Relaxed structures: Fm-3m Al(111) on I41md TaP(001)

5 cells of Al(111) on 3 of TaP(001), with [1-21] along [1-10]; the film is strained by +0.1% and −3.7% in the plane and +1.7% along its normal. The learned potential PET-MAD placed the film on the substrate, for up to three pairs of terminations. DFT then relaxed up to 6 Å on each side of the interface, with the rest of the substrate held and the rest of the film rigid, and the same atoms of each slab alone.

The interface (Al30P15Ta15), relaxed in r2SCAN+rVV10:
60
Lattice="3.3177 3.3177 0 -6.6354 3.3177 0 0 0 40.32" pbc="T T F"
P -1.655 1.647 7.069
P -4.973 4.965 7.069
P -1.655 4.965 7.069
Ta -3.311 3.304 7.984
Ta 0.007 3.304 7.984
Ta -3.311 6.622 7.984
P 0.003 1.648 9.922
P -3.315 4.966 9.922
P 0.003 4.966 9.922
Ta -4.975 3.307 10.889
Ta -1.658 3.307 10.889
Ta 1.66 3.307 10.889
P 0 0 12.764
P -3.318 3.318 12.764
P 0 3.318 12.764
Ta -1.659 1.659 13.708
Ta 1.659 1.659 13.708
Ta -1.659 4.976 13.708
P -4.973 3.317 15.598
P -1.654 3.318 15.594
P 1.668 3.325 15.596
Ta -3.312 1.658 16.542
Ta 0.012 1.667 16.541
Ta -3.317 4.974 16.533
P -1.627 1.685 18.447
P 1.682 1.696 18.443
P -1.688 4.944 18.435
Ta -3.362 3.279 19.303
Ta -6.593 3.348 19.356
Ta 0.03 3.358 19.352
Al -3.104 1.602 21.637
Al -2.382 4.267 21.56
Al -0.46 2.095 21.678
Al 2.097 2.862 21.69
Al -5.041 3.541 21.652
Al -2.017 2.662 23.941
Al -1.353 5.304 23.901
Al -0.021 0.649 23.988
Al 0.628 3.316 23.984
Al -3.996 4.64 23.951
Al -1.524 1.159 26.292
Al 1.13 1.822 26.292
Al -3.515 3.149 26.292
Al -0.861 3.813 26.292
Al -2.851 5.803 26.292
Al -3.072 1.601 28.628
Al -0.418 2.264 28.628
Al 2.236 2.928 28.628
Al -5.063 3.591 28.628
Al -2.409 4.255 28.628
Al 0.045 0.732 30.96
Al -1.945 2.723 30.96
Al 0.709 3.386 30.96
Al -3.936 4.714 30.96
Al -1.281 5.377 30.96
Al -1.497 1.19 33.309
Al 1.157 1.854 33.309
Al -3.488 3.181 33.309
Al -0.834 3.845 33.309
Al -2.824 5.835 33.309

The strained slab of Fm-3m Al(111) alone (Al30), relaxed in r2SCAN+rVV10:
30
Lattice="3.3177 3.3177 0 -6.6354 3.3177 0 0 0 25.6" pbc="T T F"
Al -3.056 1.528 6.945
Al -0.402 2.192 6.945
Al 2.252 2.855 6.945
Al -5.047 3.519 6.945
Al -2.392 4.182 6.945
Al 0.026 0.681 9.259
Al -1.965 2.671 9.259
Al 0.689 3.335 9.259
Al -3.955 4.662 9.259
Al -1.301 5.325 9.259
Al -1.517 1.146 11.631
Al 1.137 1.81 11.631
Al -3.508 3.137 11.631
Al -0.854 3.8 11.631
Al -2.845 5.791 11.631
Al -3.066 1.589 13.966
Al -0.412 2.252 13.966
Al 2.243 2.916 13.966
Al -5.056 3.579 13.966
Al -2.402 4.243 13.966
Al 0.052 0.72 16.298
Al -1.938 2.711 16.298
Al 0.716 3.374 16.298
Al -3.929 4.701 16.298
Al -1.275 5.365 16.298
Al -1.49 1.178 18.647
Al 1.164 1.842 18.647
Al -3.481 3.169 18.647
Al -0.827 3.832 18.647
Al -2.818 5.823 18.647
